Relaxed structures from a DFT study of CN on S's site in free-standing monolayer 2H-MoS2

They can include metastable forms and reference structures, such as a clean host or a free molecule. Learned potentials proposed many of the starting structures, and made any amorphous part.

A slab (CMo36NS71, charge -1, net moment 2 μB), relaxed in rev-vdW-DF2:
109
Lattice="19.0201 0 0 -9.5101 16.4719 0 0 0 19" pbc="T T F"
S 0 1.83 7.417
S 3.176 1.826 7.452
S 6.34 1.828 7.477
S 9.51 1.829 7.483
S 12.681 1.828 7.478
S 15.845 1.826 7.453
S -1.584 4.582 7.452
S 1.584 4.582 7.452
S 4.751 4.573 7.474
S 7.924 4.574 7.482
S 11.096 4.574 7.482
S 14.269 4.573 7.475
S -3.168 7.321 7.477
S 0 7.323 7.474
S 3.168 7.321 7.477
S 6.338 7.321 7.482
S 9.51 7.321 7.483
S 12.682 7.321 7.482
S -4.754 10.067 7.482
S -1.584 10.068 7.481
S 1.584 10.068 7.481
S 4.754 10.067 7.483
S 7.924 10.068 7.482
S 11.096 10.068 7.482
S -6.339 12.813 7.477
S -3.168 12.811 7.48
S 0 12.811 7.481
S 3.169 12.811 7.481
S 6.338 12.813 7.477
S 9.51 12.816 7.474
S -7.919 15.554 7.452
S -4.753 15.556 7.474
S -1.584 15.556 7.48
S 1.584 15.556 7.481
S 4.753 15.556 7.474
S 7.918 15.554 7.452
Mo 0 0.012 8.995
Mo 3.163 0.004 9.031
Mo 6.339 -0.002 9.045
Mo 12.681 -0.002 9.045
Mo 15.857 0.004 9.031
Mo -1.574 2.739 8.995
Mo 1.575 2.739 8.995
Mo 4.745 2.74 9.037
Mo 7.922 2.743 9.048
Mo 11.098 2.743 9.048
Mo 14.275 2.74 9.037
Mo -3.161 5.484 9.037
Mo 0 5.483 9.031
Mo 3.161 5.484 9.037
Mo 6.336 5.488 9.046
Mo 9.51 5.489 9.049
Mo 12.684 5.488 9.046
Mo -4.751 8.235 9.048
Mo -1.583 8.236 9.045
Mo 1.583 8.236 9.045
Mo 4.751 8.235 9.048
Mo 7.924 8.237 9.049
Mo 11.096 8.237 9.049
Mo -6.339 10.985 9.048
Mo -3.169 10.982 9.049
Mo 0 10.981 9.049
Mo 3.168 10.982 9.049
Mo 6.339 10.985 9.048
Mo 9.51 10.986 9.046
Mo -7.926 13.738 9.037
Mo -4.754 13.729 9.045
Mo -1.585 13.726 9.049
Mo 1.585 13.726 9.049
Mo 4.754 13.729 9.045
Mo 7.926 13.738 9.037
Mo 0 16.47 9.049
C 0.001 1.83 10.363
S 3.134 1.833 10.595
S 6.328 1.829 10.611
S 9.51 1.829 10.615
S 12.692 1.829 10.612
S 15.886 1.833 10.595
S -1.57 4.543 10.595
S 1.57 4.543 10.595
S 4.743 4.568 10.607
S 7.921 4.574 10.614
S 11.099 4.574 10.615
S 14.277 4.568 10.607
S -3.163 7.311 10.612
S 0 7.307 10.607
S 3.163 7.311 10.611
S 6.336 7.318 10.614
S 9.51 7.321 10.616
S 12.684 7.318 10.615
S -4.754 10.067 10.615
S -1.584 10.064 10.616
S 1.584 10.063 10.616
S 4.754 10.067 10.615
S 7.925 10.071 10.614
S 11.095 10.071 10.614
S -6.345 12.823 10.611
S -3.172 12.814 10.615
S 0 12.811 10.616
S 3.172 12.814 10.616
S 6.345 12.823 10.611
S 9.51 12.826 10.607
S -7.946 15.586 10.595
S -4.767 15.564 10.607
S -1.588 15.557 10.616
S 1.588 15.557 10.616
S 4.767 15.563 10.607
S 7.946 15.586 10.595
N 0 1.83 11.583

A slab (CMo36NS71, charge -2, net moment 1 μB), relaxed in r2SCAN+rVV10:
109
Lattice="19.0338 0 0 -9.5169 16.4837 0 0 0 19" pbc="T T F"
S 0.002 1.83 7.429
S 3.181 1.825 7.47
S 6.345 1.829 7.502
S 9.519 1.829 7.509
S 12.692 1.829 7.502
S 15.857 1.825 7.471
S -1.582 4.586 7.473
S 1.585 4.586 7.473
S 4.757 4.576 7.498
S 7.933 4.577 7.508
S 11.105 4.577 7.508
S 14.281 4.575 7.499
S -3.17 7.325 7.502
S 0.002 7.328 7.498
S 3.174 7.326 7.501
S 6.344 7.325 7.508
S 9.519 7.324 7.51
S 12.693 7.325 7.508
S -4.755 10.071 7.509
S -1.583 10.074 7.507
S 1.587 10.073 7.508
S 4.76 10.071 7.509
S 7.933 10.075 7.508
S 11.105 10.074 7.508
S -6.341 12.821 7.502
S -3.17 12.819 7.507
S 0.002 12.818 7.509
S 3.174 12.82 7.508
S 6.345 12.82 7.502
S 9.519 12.822 7.497
S -7.92 15.564 7.472
S -4.753 15.564 7.496
S -1.582 15.566 7.507
S 1.586 15.566 7.507
S 4.757 15.564 7.497
S 7.924 15.564 7.473
Mo 0.002 0.016 8.997
Mo 3.169 0.005 9.038
Mo 15.868 0.005 9.039
Mo -1.571 2.737 8.998
Mo 1.575 2.737 8.997
Mo 4.747 2.741 9.045
Mo 14.291 2.74 9.046
Mo -3.158 5.486 9.046
Mo 0.001 5.485 9.04
Mo 3.163 5.486 9.045
Mo -7.932 13.747 9.044
Mo 7.935 13.747 9.045
Mo 9.519 -0.001 9.061
Mo 7.929 2.745 9.059
Mo 11.109 2.745 9.06
Mo 6.342 5.489 9.057
Mo 9.519 5.491 9.061
Mo 12.696 5.49 9.057
Mo -4.753 8.237 9.06
Mo -1.583 8.238 9.056
Mo 1.588 8.237 9.056
Mo 4.756 8.238 9.06
Mo 7.931 8.241 9.061
Mo 11.106 8.242 9.061
Mo -6.342 10.992 9.059
Mo -3.17 10.988 9.061
Mo 0.002 10.987 9.062
Mo 3.174 10.988 9.061
Mo 6.346 10.992 9.059
Mo 9.519 10.995 9.057
Mo -4.758 13.739 9.055
Mo -1.584 13.736 9.061
Mo 1.589 13.736 9.061
Mo 4.763 13.738 9.056
Mo -3.174 16.481 9.055
Mo 3.178 16.481 9.056
C 0.002 1.83 10.354
S 3.135 1.834 10.587
S 6.33 1.83 10.606
S 9.519 1.83 10.613
S 12.707 1.831 10.607
S 15.902 1.833 10.588
S -1.566 4.542 10.588
S 1.57 4.541 10.586
S 4.746 4.568 10.602
S 7.928 4.576 10.612
S 11.109 4.576 10.612
S 14.292 4.568 10.602
S -3.164 7.312 10.608
S 0.002 7.309 10.603
S 3.168 7.312 10.608
S 6.341 7.321 10.612
S 9.519 7.324 10.613
S 12.696 7.322 10.612
S -4.756 10.071 10.613
S -1.583 10.069 10.613
S 1.587 10.068 10.613
S 4.761 10.071 10.613
S 7.934 10.079 10.611
S 11.103 10.078 10.611
S -6.35 12.833 10.606
S -3.175 12.822 10.612
S 0.002 12.818 10.614
S 3.179 12.823 10.613
S 6.354 12.832 10.607
S 9.519 12.835 10.602
S -7.951 15.6 10.585
S -4.769 15.573 10.603
S -1.587 15.569 10.613
S 1.591 15.569 10.613
S 4.774 15.573 10.604
S 7.955 15.6 10.585
N 0.003 1.83 11.571

A slab (CMo36NS71, charge -2, net moment 1 μB), relaxed in rev-vdW-DF2:
109
Lattice="19.0201 0 0 -9.5101 16.4719 0 0 0 19" pbc="T T F"
S 0.006 1.824 7.395
S 3.189 1.818 7.423
S 15.832 1.822 7.418
S -1.587 4.589 7.423
S 1.585 4.574 7.438
S -7.91 15.554 7.431
S 7.925 15.559 7.44
S 6.341 1.825 7.466
S 9.51 1.827 7.474
S 12.678 1.826 7.462
S 4.749 4.569 7.461
S 7.924 4.572 7.47
S 11.095 4.573 7.469
S 14.266 4.574 7.452
S -3.167 7.324 7.46
S 0.001 7.32 7.461
S 3.165 7.32 7.463
S 6.337 7.32 7.471
S 9.51 7.322 7.472
S 12.682 7.323 7.469
S -4.752 10.069 7.474
S -1.582 10.068 7.471
S 1.585 10.069 7.471
S 4.753 10.068 7.473
S 7.924 10.072 7.473
S 11.098 10.072 7.472
S -6.335 12.816 7.467
S -3.163 12.809 7.471
S 0.002 12.81 7.474
S 3.168 12.809 7.471
S 6.338 12.818 7.465
S 9.512 12.826 7.466
S -4.746 15.552 7.459
S -1.58 15.552 7.471
S 1.584 15.552 7.471
S 4.754 15.554 7.46
Mo 17.427 2.737 8.941
Mo 0.024 0.016 8.988
Mo 3.171 0.006 9.013
Mo 15.855 0.016 9.011
Mo 1.598 2.707 8.972
Mo 4.742 2.732 9.024
Mo 7.922 2.742 9.037
Mo 11.099 2.743 9.036
Mo 14.277 2.739 9.016
Mo -3.161 5.483 9.014
Mo -0.007 5.474 9.01
Mo 3.158 5.482 9.019
Mo 6.335 5.485 9.033
Mo 9.51 5.489 9.037
Mo 12.684 5.488 9.03
Mo -4.75 8.234 9.035
Mo -1.58 8.236 9.032
Mo 1.582 8.237 9.033
Mo 4.749 8.234 9.036
Mo 7.923 8.239 9.038
Mo 11.097 8.239 9.037
Mo -6.338 10.987 9.038
Mo -3.165 10.981 9.041
Mo 0.002 10.979 9.041
Mo 3.168 10.982 9.041
Mo 6.339 10.988 9.038
Mo 9.512 10.991 9.035
Mo -7.918 13.747 9.027
Mo -4.747 13.728 9.035
Mo -1.582 13.724 9.041
Mo 1.587 13.725 9.041
Mo 4.751 13.729 9.034
Mo 7.923 13.745 9.024
Mo -3.167 16.465 9.034
Mo 0.002 16.468 9.04
Mo 3.171 16.468 9.032
C 0.013 1.829 10.393
S 3.137 1.822 10.594
S 6.327 1.825 10.601
S 9.512 1.83 10.604
S 12.699 1.828 10.597
S 15.898 1.842 10.574
S -1.575 4.521 10.566
S 1.573 4.523 10.568
S 4.737 4.565 10.591
S 7.92 4.573 10.603
S 11.102 4.574 10.601
S 14.281 4.567 10.586
S -3.159 7.305 10.597
S -0.001 7.296 10.589
S 3.159 7.307 10.6
S 6.335 7.316 10.601
S 9.51 7.321 10.604
S 12.685 7.316 10.601
S -4.753 10.065 10.604
S -1.582 10.059 10.607
S 1.585 10.061 10.609
S 4.755 10.066 10.605
S 7.926 10.075 10.602
S 11.096 10.074 10.603
S -6.341 12.826 10.603
S -3.168 12.812 10.608
S 0.003 12.809 10.609
S 3.173 12.813 10.61
S 6.344 12.828 10.602
S 9.511 12.836 10.593
S -7.932 15.592 10.593
S -4.766 15.565 10.595
S -1.585 15.555 10.607
S 1.591 15.557 10.607
S 4.773 15.57 10.591
S 7.952 15.595 10.578
N 0.016 1.801 11.605
